Relaxed structures from a DFT study of Zr on Cu's site at the coherent twin boundary on (111) in Cu (Fm-3m)

They can include metastable forms and reference structures, such as a clean host or a free molecule. Learned potentials proposed many of the starting structures, and made any amorphous part.

A guest at one site (Cu191Zr), relaxed in r2SCAN:
192
Lattice="7.5852 -4.3793 0 0 8.7586 0 0 0 33.0426" pbc="T T T"
Cu 5.057 -2.92 2.038
Cu 7.584 -2.917 2.027
Cu 3.791 -0.733 2.027
Cu 6.308 -0.723 2.021
Cu 2.528 1.46 2.013
Cu 5.058 1.463 2.027
Cu 1.261 3.649 2.027
Cu 3.796 3.649 2.027
Cu 6.334 3.657 2.021
Cu 0 5.839 2.038
Cu 2.528 5.824 2.021
Cu 1.266 8.026 2.027
Cu 6.332 -3.642 4.103
Cu 5.045 -1.454 4.103
Cu 7.556 -1.443 4.062
Cu 1.263 0.729 4.068
Cu 3.794 0.729 4.068
Cu 6.31 0.737 4.103
Cu 2.528 2.921 4.068
Cu 5.086 2.936 4.062
Cu 1.264 5.096 4.103
Cu 3.793 5.096 4.103
Cu 0.011 7.305 4.103
Cu 2.528 7.265 4.062
Cu 2.528 -0.057 6.078
Cu 1.215 2.218 6.078
Cu 3.842 2.218 6.078
Cu 6.298 -2.169 6.16
Cu 0.033 0.019 6.188
Cu 5.024 0.019 6.188
Cu 7.555 0.009 6.16
Cu 6.344 2.211 6.16
Cu 2.528 4.341 6.188
Cu 5.086 4.389 6.16
Cu 1.271 6.539 6.16
Cu 3.786 6.539 6.16
Cu 5.057 -2.92 8.255
Cu 7.494 -2.888 8.255
Cu 3.811 -0.825 8.255
Cu 6.297 -0.716 8.255
Zr 2.528 1.46 8.255
Cu 5.148 1.491 8.255
Cu 1.191 3.712 8.255
Cu 3.865 3.712 8.255
Cu 6.345 3.663 8.255
Cu 0 5.839 8.255
Cu 2.528 5.812 8.255
Cu 1.246 7.934 8.255
Cu 6.298 -2.169 10.35
Cu 0.033 0.019 10.322
Cu 5.024 0.019 10.322
Cu 7.555 0.009 10.35
Cu 6.344 2.211 10.35
Cu 2.528 4.341 10.322
Cu 5.086 4.389 10.35
Cu 1.271 6.539 10.35
Cu 3.786 6.539 10.35
Cu 2.528 -0.057 10.432
Cu 1.215 2.218 10.432
Cu 3.842 2.218 10.432
Cu 6.332 -3.642 12.407
Cu 5.045 -1.454 12.407
Cu 7.556 -1.443 12.448
Cu 1.263 0.729 12.442
Cu 3.794 0.729 12.442
Cu 6.31 0.737 12.407
Cu 2.528 2.921 12.442
Cu 5.086 2.936 12.448
Cu 1.264 5.096 12.407
Cu 3.793 5.096 12.407
Cu 0.011 7.305 12.407
Cu 2.528 7.265 12.448
Cu 5.057 -2.92 14.472
Cu 7.584 -2.917 14.483
Cu 3.791 -0.733 14.483
Cu 6.308 -0.723 14.489
Cu 2.528 1.46 14.497
Cu 5.058 1.463 14.483
Cu 1.261 3.649 14.483
Cu 3.796 3.649 14.483
Cu 6.334 3.657 14.489
Cu 0 5.839 14.472
Cu 2.528 5.824 14.489
Cu 1.266 8.026 14.483
Cu 3.792 -2.19 16.539
Cu 6.321 -2.189 16.539
Cu 0.004 0.003 16.544
Cu 2.528 -0.002 16.545
Cu 5.052 0.003 16.544
Cu 1.262 2.191 16.545
Cu 3.795 2.191 16.545
Cu 6.321 2.19 16.539
Cu -0.001 4.379 16.539
Cu 2.528 4.374 16.544
Cu 5.057 4.379 16.539
Cu 1.264 6.568 16.539
Cu 6.321 -3.65 18.597
Cu 5.057 -1.459 18.597
Cu 7.584 -1.459 18.602
Cu 1.266 0.731 18.602
Cu 3.791 0.731 18.602
Cu 6.321 0.729 18.597
Cu 2.528 2.918 18.602
Cu 5.058 2.92 18.602
Cu 1.265 5.109 18.597
Cu 3.792 5.109 18.597
Cu -0.001 7.299 18.597
Cu 2.528 7.298 18.602
Cu 5.057 -2.92 20.654
Cu 1.263 -0.73 20.657
Cu 3.793 -0.73 20.657
Cu 6.32 -0.729 20.659
Cu 0 1.459 20.657
Cu 2.528 1.46 20.661
Cu 5.057 1.459 20.657
Cu 6.322 3.65 20.659
Cu 1.265 3.65 20.657
Cu 3.792 3.65 20.657
Cu 0 5.839 20.654
Cu 2.528 5.838 20.659
Cu 3.793 -2.19 22.713
Cu 6.32 -2.19 22.713
Cu 0 0 22.716
Cu 2.528 -0.001 22.714
Cu 5.056 0 22.716
Cu 1.263 2.19 22.714
Cu 3.794 2.19 22.714
Cu 6.322 2.189 22.713
Cu 0 4.38 22.713
Cu 2.528 4.379 22.716
Cu 5.057 4.38 22.713
Cu 1.263 6.568 22.713
Cu 6.321 -3.65 24.776
Cu 5.057 -1.46 24.776
Cu 7.584 -1.459 24.776
Cu 1.265 0.73 24.776
Cu 3.792 0.73 24.776
Cu 6.321 0.73 24.776
Cu 2.528 2.919 24.776
Cu 5.058 2.92 24.776
Cu 1.264 5.11 24.776
Cu 3.792 5.11 24.776
Cu 0 7.299 24.776
Cu 2.528 7.297 24.776
Cu 3.793 -2.19 26.84
Cu 6.32 -2.19 26.84
Cu 0 0 26.837
Cu 2.528 -0.001 26.839
Cu 5.056 0 26.837
Cu 1.263 2.19 26.839
Cu 3.794 2.19 26.839
Cu 6.322 2.189 26.84
Cu 0 4.38 26.84
Cu 2.528 4.379 26.837
Cu 5.057 4.38 26.84
Cu 1.263 6.568 26.84
Cu 5.057 -2.92 28.899
Cu 1.263 -0.73 28.896
Cu 3.793 -0.73 28.896
Cu 6.32 -0.729 28.894
Cu 0 1.459 28.896
Cu 2.528 1.46 28.892
Cu 5.057 1.459 28.896
Cu 6.322 3.65 28.894
Cu 1.265 3.65 28.896
Cu 3.792 3.65 28.896
Cu 0 5.839 28.899
Cu 2.528 5.838 28.894
Cu 6.321 -3.65 30.956
Cu 5.057 -1.459 30.956
Cu 7.584 -1.459 30.951
Cu 1.266 0.731 30.951
Cu 3.791 0.731 30.951
Cu 6.321 0.729 30.956
Cu 2.528 2.918 30.951
Cu 5.058 2.92 30.951
Cu 1.265 5.109 30.956
Cu 3.792 5.109 30.956
Cu -0.001 7.299 30.956
Cu 2.528 7.298 30.951
Cu 3.792 -2.19 33.014
Cu 6.321 -2.189 33.014
Cu 0.004 0.003 33.009
Cu 2.528 -0.002 33.008
Cu 5.052 0.003 33.009
Cu 1.262 2.191 33.008
Cu 3.795 2.191 33.008
Cu 6.321 2.19 33.014
Cu -0.001 4.379 33.014
Cu 2.528 4.374 33.009
Cu 5.057 4.379 33.014
Cu 1.264 6.568 33.014

A guest at one site (Cu191Zr), relaxed in r2SCAN:
192
Lattice="7.5852 -4.3793 0 0 8.7586 0 0 0 33.0426" pbc="T T T"
Cu 5.029 -2.904 2.001
Cu 1.265 -0.73 2.01
Cu 3.784 -0.724 2.037
Cu 6.32 -0.74 2.037
Cu 0 1.46 2.01
Cu 2.556 1.476 2.001
Cu 5.066 1.464 2.037
Cu 1.266 3.639 2.037
Cu 6.32 3.649 2.01
Cu 3.801 3.656 2.037
Cu 0 5.807 2.001
Cu 2.519 5.843 2.037
Cu 6.272 -3.621 4.024
Cu 1.313 0.758 4.024
Cu 0 7.243 4.024
Cu 5.034 -1.45 4.099
Cu 2.506 -1.447 4.116
Cu 3.812 0.745 4.099
Cu 6.324 0.705 4.099
Cu 0 2.894 4.116
Cu 2.551 2.929 4.099
Cu 5.079 2.932 4.116
Cu 1.261 5.085 4.099
Cu 3.773 5.124 4.099
Cu 3.791 -2.189 6.187
Cu 6.274 -2.113 6.186
Zr 0 0 6.197
Cu 2.618 0.002 6.186
Cu 5.057 0 6.184
Cu 6.278 2.111 6.186
Cu 3.794 2.19 6.187
Cu 1.311 2.266 6.186
Cu 0 4.378 6.187
Cu 2.528 4.379 6.184
Cu 4.967 4.381 6.186
Cu 1.307 6.49 6.186
Cu 5.079 -2.932 8.27
Cu 3.813 -0.741 8.278
Cu 6.321 -0.707 8.278
Cu 2.507 1.447 8.27
Cu 5.037 1.448 8.278
Cu 3.772 3.638 8.278
Cu 1.264 3.673 8.278
Cu 2.548 5.827 8.278
Cu 0 5.864 8.27
Cu 1.32 -0.762 8.353
Cu 0 1.524 8.353
Cu 6.265 3.617 8.353
Cu 3.787 -2.186 10.345
Cu 5.057 0 10.349
Cu 3.798 2.193 10.345
Cu 0 4.373 10.345
Cu 2.528 4.379 10.349
Cu 6.306 -2.181 10.373
Cu 0 0 10.359
Cu 2.543 0.009 10.373
Cu 1.279 2.198 10.373
Cu 6.321 2.172 10.373
Cu 5.042 4.388 10.373
Cu 1.264 6.552 10.373
Cu 6.321 -3.649 12.418
Cu 2.525 -1.458 12.417
Cu 5.049 -1.458 12.418
Cu 1.264 0.73 12.418
Cu 3.798 0.735 12.418
Cu 6.323 0.722 12.418
Cu 0 2.916 12.417
Cu 2.536 2.922 12.418
Cu 5.06 2.921 12.417
Cu 1.262 5.102 12.418
Cu 3.787 5.115 12.418
Cu 0 7.299 12.418
Cu 5.057 -2.92 14.475
Cu 1.264 -0.73 14.477
Cu 3.79 -0.728 14.476
Cu 6.321 -0.733 14.476
Cu 0 1.46 14.477
Cu 2.528 1.46 14.475
Cu 5.059 1.461 14.476
Cu 1.264 3.647 14.476
Cu 6.321 3.649 14.477
Cu 3.795 3.651 14.476
Cu 0 5.839 14.475
Cu 2.526 5.84 14.476
Cu 3.792 -2.19 16.534
Cu 6.321 -2.19 16.535
Cu 0 0 16.533
Cu 2.528 0 16.535
Cu 5.057 0 16.531
Cu 1.264 2.189 16.535
Cu 3.793 2.19 16.534
Cu 6.321 2.19 16.535
Cu 0 4.379 16.534
Cu 2.528 4.379 16.531
Cu 5.058 4.379 16.535
Cu 1.264 6.57 16.535
Cu 6.322 -3.65 18.592
Cu 2.528 -1.46 18.593
Cu 5.058 -1.459 18.592
Cu 1.264 0.73 18.592
Cu 3.793 0.729 18.592
Cu 6.32 0.73 18.592
Cu 0 2.919 18.593
Cu 2.528 2.92 18.592
Cu 5.057 2.92 18.593
Cu 1.265 5.109 18.592
Cu 3.792 5.108 18.592
Cu 0 7.299 18.592
Cu 5.057 -2.92 20.648
Cu 2.528 1.459 20.648
Cu 0 5.84 20.648
Cu 1.264 -0.73 20.651
Cu 3.793 -0.73 20.651
Cu 6.321 -0.729 20.651
Cu 0 1.46 20.651
Cu 5.056 1.459 20.651
Cu 3.792 3.649 20.651
Cu 6.321 3.649 20.651
Cu 1.264 3.65 20.651
Cu 2.529 5.839 20.651
Cu 3.793 -2.19 22.708
Cu 6.321 -2.189 22.707
Cu 0 0 22.708
Cu 2.529 0 22.707
Cu 5.057 0 22.708
Cu 1.265 2.19 22.707
Cu 3.792 2.189 22.708
Cu 6.321 2.189 22.707
Cu 0 4.38 22.708
Cu 2.528 4.379 22.708
Cu 5.056 4.38 22.707
Cu 1.264 6.568 22.707
Cu 6.32 -3.649 24.77
Cu 2.528 -1.46 24.769
Cu 5.057 -1.459 24.771
Cu 1.265 0.73 24.77
Cu 3.793 0.729 24.771
Cu 6.32 0.73 24.771
Cu 0 2.919 24.769
Cu 2.528 2.92 24.771
Cu 5.057 2.92 24.769
Cu 1.265 5.109 24.771
Cu 3.792 5.109 24.771
Cu 0 7.298 24.77
Cu 3.792 -2.189 26.832
Cu 6.321 -2.189 26.833
Cu 0 0 26.828
Cu 2.529 -0.001 26.833
Cu 5.057 0 26.836
Cu 1.264 2.19 26.833
Cu 3.793 2.19 26.832
Cu 6.32 2.19 26.833
Cu 0 4.379 26.832
Cu 2.528 4.379 26.836
Cu 5.056 4.379 26.833
Cu 1.265 6.569 26.833
Cu 5.056 -2.919 28.888
Cu 1.262 -0.729 28.887
Cu 3.792 -0.731 28.892
Cu 6.322 -0.73 28.892
Cu 0 1.458 28.887
Cu 2.529 1.46 28.888
Cu 5.056 1.46 28.892
Cu 1.263 3.65 28.892
Cu 3.793 3.649 28.892
Cu 6.323 3.65 28.887
Cu 0 5.838 28.888
Cu 2.529 5.84 28.892
Cu 6.32 -3.649 30.946
Cu 2.524 -1.457 30.946
Cu 1.266 0.731 30.946
Cu 0 2.914 30.946
Cu 5.061 2.922 30.946
Cu 0 7.297 30.946
Cu 5.056 -1.46 30.951
Cu 3.792 0.73 30.951
Cu 6.321 0.73 30.951
Cu 2.529 2.919 30.951
Cu 1.264 5.109 30.951
Cu 3.793 5.11 30.951
Cu 3.78 -2.183 33.001
Cu 6.318 -2.19 33.008
Cu 0 0 32.996
Cu 2.529 0.003 33.008
Cu 5.057 0 33.014
Cu 1.267 2.189 33.008
Cu 3.805 2.197 33.001
Cu 6.323 2.187 33.008
Cu 0 4.365 33.001
Cu 2.528 4.379 33.014
Cu 5.056 4.382 33.008
Cu 1.262 6.567 33.008

A guest at one site (Cu191Zr), relaxed in r2SCAN:
192
Lattice="7.5852 -4.3793 0 0 8.7586 0 0 0 33.0426" pbc="T T T"
Cu 5.037 -2.905 2.034
Cu 7.535 -2.891 1.957
Cu 6.298 -0.72 2.034
Cu 2.578 1.489 1.957
Cu 5.077 1.475 2.034
Cu 3.815 3.659 2.034
Cu 0.003 5.814 2.034
Cu 2.525 5.814 2.034
Cu 1.264 7.971 1.957
Cu 3.77 -0.717 2.051
Cu 1.264 3.623 2.051
Cu 6.344 3.662 2.051
Cu 5.056 -1.459 4.123
Cu 7.54 -1.382 4.123
Zr 1.264 0.73 4.123
Cu 3.882 0.73 4.123
Cu 6.321 0.73 4.123
Cu 7.541 2.842 4.123
Cu 5.057 2.92 4.123
Cu 2.574 2.997 4.123
Cu 1.264 5.109 4.123
Cu 3.793 5.109 4.123
Cu 6.231 5.11 4.123
Cu 2.573 7.221 4.123
Cu 3.816 -2.199 6.211
Cu 6.343 -2.202 6.195
Cu 5.077 -0.015 6.211
Cu 3.771 2.177 6.195
Cu 6.298 2.18 6.211
Cu 0.003 4.404 6.211
Cu 2.525 4.404 6.211
Cu 5.037 4.364 6.211
Cu 1.264 6.594 6.195
Cu 2.579 -0.029 6.287
Cu 1.264 2.248 6.287
Cu 7.534 4.35 6.287
Cu 1.264 -0.73 8.303
Cu 3.821 -0.746 8.314
Cu 6.33 -0.733 8.278
Cu 0 1.46 8.303
Cu 2.528 1.46 8.303
Cu 5.05 1.453 8.278
Cu 7.583 1.469 8.278
Cu 3.783 3.647 8.278
Cu 6.293 3.633 8.314
Cu 1.264 3.682 8.314
Cu 2.531 5.848 8.278
Cu 5.064 5.833 8.278
Cu 6.318 -2.188 10.35
Cu 3.796 2.191 10.35
Cu 1.264 6.566 10.35
Cu 2.531 -0.001 10.357
Cu 5.062 0.004 10.358
Cu 7.579 0.003 10.358
Cu 1.264 2.193 10.357
Cu 6.321 2.183 10.358
Cu 2.534 4.382 10.358
Cu 5.051 4.383 10.358
Cu 7.583 4.378 10.357
Cu 3.792 6.562 10.358
Cu 6.321 -3.648 12.413
Cu 5.055 -1.459 12.408
Cu 7.584 -1.461 12.413
Cu 1.264 0.73 12.412
Cu 3.792 0.731 12.413
Cu 6.321 0.73 12.42
Cu 2.53 2.919 12.413
Cu 5.058 2.92 12.408
Cu 1.264 5.107 12.408
Cu 3.793 5.109 12.42
Cu 0.001 7.298 12.413
Cu 2.527 7.298 12.413
Cu 5.057 -2.918 14.47
Cu 1.264 -0.729 14.471
Cu 3.792 -0.73 14.47
Cu 6.32 -0.731 14.47
Cu 0.001 1.459 14.471
Cu 2.528 1.459 14.471
Cu 5.056 1.461 14.47
Cu 1.264 3.649 14.47
Cu 3.794 3.648 14.47
Cu 6.321 3.65 14.47
Cu 0.002 5.839 14.47
Cu 2.527 5.839 14.47
Cu 6.322 -2.19 16.529
Cu 0 0 16.529
Cu 2.529 0 16.529
Cu 5.057 0.001 16.528
Cu 7.584 0 16.528
Cu 1.264 2.19 16.529
Cu 3.792 2.189 16.529
Cu 6.322 2.189 16.528
Cu 2.529 4.379 16.528
Cu 5.057 4.38 16.528
Cu 1.264 6.57 16.529
Cu 3.792 6.568 16.528
Cu 6.321 -3.649 18.587
Cu 2.528 -1.46 18.587
Cu 5.057 -1.46 18.584
Cu 1.264 0.73 18.586
Cu 3.792 0.73 18.587
Cu 6.321 0.73 18.588
Cu 0 2.919 18.587
Cu 2.528 2.919 18.587
Cu 5.057 2.92 18.584
Cu 1.264 5.109 18.584
Cu 3.793 5.109 18.588
Cu 0 7.299 18.587
Cu 5.057 -2.919 20.644
Cu 1.264 -0.73 20.644
Cu 3.794 -0.731 20.643
Cu 6.32 -0.73 20.644
Cu 0 1.46 20.644
Cu 2.528 1.46 20.644
Cu 5.056 1.46 20.644
Cu 3.793 3.649 20.644
Cu 6.32 3.649 20.643
Cu 1.264 3.651 20.643
Cu 0.001 5.839 20.644
Cu 2.528 5.839 20.644
Cu 3.792 -2.19 22.701
Cu 6.322 -2.19 22.703
Cu 2.53 -0.001 22.699
Cu 5.057 0.001 22.701
Cu 1.264 2.191 22.699
Cu 3.791 2.189 22.703
Cu 6.321 2.189 22.701
Cu -0.001 4.379 22.701
Cu 2.529 4.379 22.701
Cu 5.056 4.38 22.701
Cu 7.584 4.379 22.699
Cu 1.264 6.57 22.703
Cu 2.529 -1.46 24.764
Cu 5.056 -1.46 24.762
Cu 1.264 0.73 24.758
Cu 3.793 0.729 24.764
Cu 6.321 0.73 24.766
Cu 0.001 2.92 24.764
Cu 2.528 2.92 24.764
Cu 5.057 2.92 24.762
Cu 7.584 2.92 24.764
Cu 1.264 5.109 24.762
Cu 3.793 5.109 24.766
Cu 6.321 5.108 24.764
Cu 3.793 -2.189 26.829
Cu 6.32 -2.189 26.824
Cu 0.002 0.001 26.823
Cu 2.527 0.001 26.823
Cu 5.057 -0.001 26.829
Cu 1.264 2.188 26.823
Cu 3.793 2.19 26.824
Cu 6.32 2.19 26.829
Cu 0.001 4.38 26.829
Cu 2.528 4.38 26.829
Cu 5.057 4.378 26.829
Cu 1.264 6.568 26.824
Cu 5.057 -2.919 28.886
Cu 7.584 -2.919 28.881
Cu 3.788 -0.727 28.881
Cu 6.321 -0.73 28.886
Cu 2.53 1.461 28.881
Cu 5.057 1.46 28.886
Cu 1.264 3.644 28.881
Cu 3.793 3.649 28.886
Cu 6.326 3.652 28.881
Cu 0 5.839 28.886
Cu 2.528 5.839 28.886
Cu 1.264 8.027 28.881
Cu 6.32 -3.647 30.943
Cu 5.044 -1.452 30.936
Cu 7.582 -1.46 30.943
Cu 1.264 0.73 30.931
Cu 3.794 0.733 30.943
Cu 6.321 0.73 30.949
Cu 2.531 2.919 30.943
Cu 5.069 2.927 30.936
Cu 1.264 5.095 30.936
Cu 3.793 5.109 30.949
Cu 0.002 7.296 30.943
Cu 2.527 7.296 30.943
Cu 6.292 -2.173 32.978
Cu -0.001 0 32.987
Cu 2.529 0 32.987
Cu 5.048 0.007 33.015
Cu 7.584 -0.011 33.015
Cu 1.264 2.19 32.987
Cu 3.821 2.206 32.978
Cu 6.331 2.194 33.015
Cu 2.53 4.369 33.015
Cu 5.065 4.386 33.015
Cu 1.264 6.536 32.978
Cu 3.783 6.573 33.015

A guest at one site (Cu191Zr), relaxed in r2SCAN:
192
Lattice="7.5852 -4.3793 0 0 8.7586 0 0 0 33.0426" pbc="T T T"
Cu 5.057 -2.92 2.059
Cu 7.496 -2.919 2.059
Cu 3.837 -0.808 2.059
Cu 6.321 -0.73 2.059
Zr 2.528 1.46 2.059
Cu 5.146 1.46 2.059
Cu 6.321 3.65 2.059
Cu 1.219 3.727 2.059
Cu 3.838 3.727 2.059
Cu 0 5.839 2.059
Cu 2.528 5.839 2.059
Cu 1.22 7.951 2.059
Cu 5.08 -1.469 4.147
Cu 2.528 -1.434 4.131
Cu 6.341 0.715 4.147
Cu 0.022 2.907 4.131
Cu 5.035 2.907 4.131
Cu 7.562 2.91 4.147
Cu 1.267 5.134 4.147
Cu 3.789 5.134 4.147
Cu 6.301 5.094 4.147
Cu 1.214 0.701 4.224
Cu 3.843 0.701 4.224
Cu 2.528 2.977 4.224
Cu 3.794 -2.179 6.208
Cu 6.329 -2.196 6.208
Cu 2.528 -0.001 6.235
Cu 5.085 -0.017 6.245
Cu 1.264 2.19 6.235
Cu 3.793 2.19 6.235
Cu 6.313 2.183 6.208
Cu 0.01 4.375 6.208
Cu 2.528 4.412 6.245
Cu 5.047 4.375 6.208
Cu 7.556 4.363 6.245
Cu 1.263 6.579 6.208
Cu 5.057 -2.92 8.281
Cu 7.584 -2.922 8.284
Cu 3.795 -0.729 8.284
Cu 6.333 -0.737 8.293
Cu 2.528 1.46 8.296
Cu 5.058 1.457 8.284
Cu 6.309 3.642 8.293
Cu 1.266 3.652 8.284
Cu 3.791 3.652 8.284
Cu 0 5.839 8.281
Cu 2.528 5.853 8.293
Cu 1.261 8.029 8.284
Cu 2.528 -0.002 10.349
Cu 5.058 -0.001 10.346
Cu 1.262 2.191 10.349
Cu 3.794 2.191 10.349
Cu 2.528 4.381 10.346
Cu 7.584 4.379 10.346
Cu 3.794 -2.187 10.35
Cu 6.322 -2.192 10.35
Cu 6.32 2.187 10.35
Cu 0.003 4.38 10.35
Cu 5.054 4.38 10.35
Cu 1.262 6.571 10.35
Cu 2.528 -1.46 12.408
Cu 5.058 -1.459 12.406
Cu 1.264 0.73 12.406
Cu 3.793 0.73 12.406
Cu 6.321 0.728 12.406
Cu 0 2.92 12.408
Cu 2.528 2.92 12.406
Cu 5.057 2.92 12.408
Cu 7.584 2.92 12.406
Cu 1.266 5.11 12.406
Cu 3.791 5.11 12.406
Cu 6.321 5.107 12.406
Cu 5.057 -2.92 14.462
Cu 1.264 -0.73 14.463
Cu 3.793 -0.73 14.463
Cu 6.321 -0.73 14.467
Cu 0 1.46 14.463
Cu 2.528 1.46 14.465
Cu 5.057 1.46 14.463
Cu 1.264 3.649 14.463
Cu 3.792 3.649 14.463
Cu 6.321 3.65 14.467
Cu 0 5.839 14.462
Cu 2.528 5.839 14.467
Cu 3.794 -2.19 16.522
Cu 6.32 -2.19 16.522
Cu 0.001 0 16.522
Cu 2.528 -0.001 16.523
Cu 5.056 0.001 16.522
Cu 1.263 2.19 16.523
Cu 3.794 2.19 16.523
Cu 6.321 2.189 16.522
Cu 0 4.38 16.522
Cu 2.528 4.378 16.522
Cu 5.056 4.38 16.522
Cu 1.263 6.569 16.522
Cu 6.321 -3.65 18.58
Cu 5.057 -1.459 18.58
Cu 7.584 -1.459 18.58
Cu 1.264 0.73 18.58
Cu 3.792 0.73 18.58
Cu 6.321 0.729 18.58
Cu 2.528 2.919 18.58
Cu 5.058 2.92 18.58
Cu 1.265 5.109 18.58
Cu 3.792 5.109 18.58
Cu 0 7.299 18.58
Cu 2.528 7.298 18.58
Cu 5.057 -2.92 20.635
Cu 1.264 -0.73 20.637
Cu 3.793 -0.73 20.637
Cu 6.32 -0.729 20.64
Cu 0 1.46 20.637
Cu 2.528 1.46 20.637
Cu 5.057 1.46 20.637
Cu 1.264 3.65 20.637
Cu 3.793 3.65 20.637
Cu 6.322 3.65 20.64
Cu 0 5.839 20.635
Cu 2.528 5.838 20.64
Cu 3.794 -2.19 22.695
Cu 6.32 -2.191 22.695
Cu 0.001 0 22.696
Cu 2.528 0 22.693
Cu 5.056 0 22.696
Cu 1.264 2.19 22.693
Cu 3.793 2.19 22.693
Cu 6.322 2.188 22.695
Cu 0.001 4.381 22.695
Cu 2.528 4.379 22.696
Cu 5.056 4.381 22.695
Cu 1.263 6.569 22.695
Cu 2.528 -1.46 24.755
Cu 5.058 -1.459 24.76
Cu 1.266 0.731 24.755
Cu 3.791 0.731 24.755
Cu 6.321 0.729 24.76
Cu -0.001 2.92 24.755
Cu 2.528 2.917 24.755
Cu 5.057 2.92 24.755
Cu 7.584 2.92 24.76
Cu 1.265 5.11 24.76
Cu 3.792 5.11 24.76
Cu 6.321 5.108 24.76
Cu 3.792 -2.19 26.823
Cu 6.321 -2.189 26.823
Cu 0.004 0.003 26.817
Cu 2.528 -0.002 26.818
Cu 5.052 0.003 26.817
Cu 1.263 2.19 26.818
Cu 3.794 2.19 26.818
Cu 6.321 2.19 26.823
Cu 0 4.379 26.823
Cu 2.528 4.374 26.817
Cu 5.057 4.379 26.823
Cu 1.265 6.569 26.823
Cu 5.057 -2.92 28.885
Cu 7.584 -2.917 28.879
Cu 3.791 -0.732 28.879
Cu 6.308 -0.723 28.872
Cu 2.528 1.46 28.867
Cu 5.058 1.463 28.879
Cu 1.261 3.649 28.879
Cu 3.796 3.649 28.879
Cu 6.334 3.657 28.872
Cu 0 5.839 28.885
Cu 2.528 5.824 28.872
Cu 1.266 8.026 28.879
Cu 7.556 -1.443 30.914
Cu 1.264 0.73 30.923
Cu 3.793 0.73 30.923
Cu 2.528 2.92 30.923
Cu 5.086 2.936 30.914
Cu 2.528 7.266 30.914
Cu 6.329 -3.643 30.951
Cu 5.047 -1.456 30.951
Cu 6.313 0.736 30.951
Cu 1.263 5.099 30.951
Cu 3.794 5.099 30.951
Cu 0.01 7.303 30.951
Cu 2.528 -0.058 32.935
Cu 1.214 2.219 32.935
Cu 3.843 2.219 32.935
Cu 6.301 -2.175 33.013
Cu 0.022 0.013 33.029
Cu 5.034 0.013 33.029
Cu 7.562 0.01 33.013
Cu 6.341 2.205 33.013
Cu 2.528 4.353 33.029
Cu 5.08 4.389 33.013
Cu 1.267 6.544 33.013
Cu 3.789 6.544 33.013
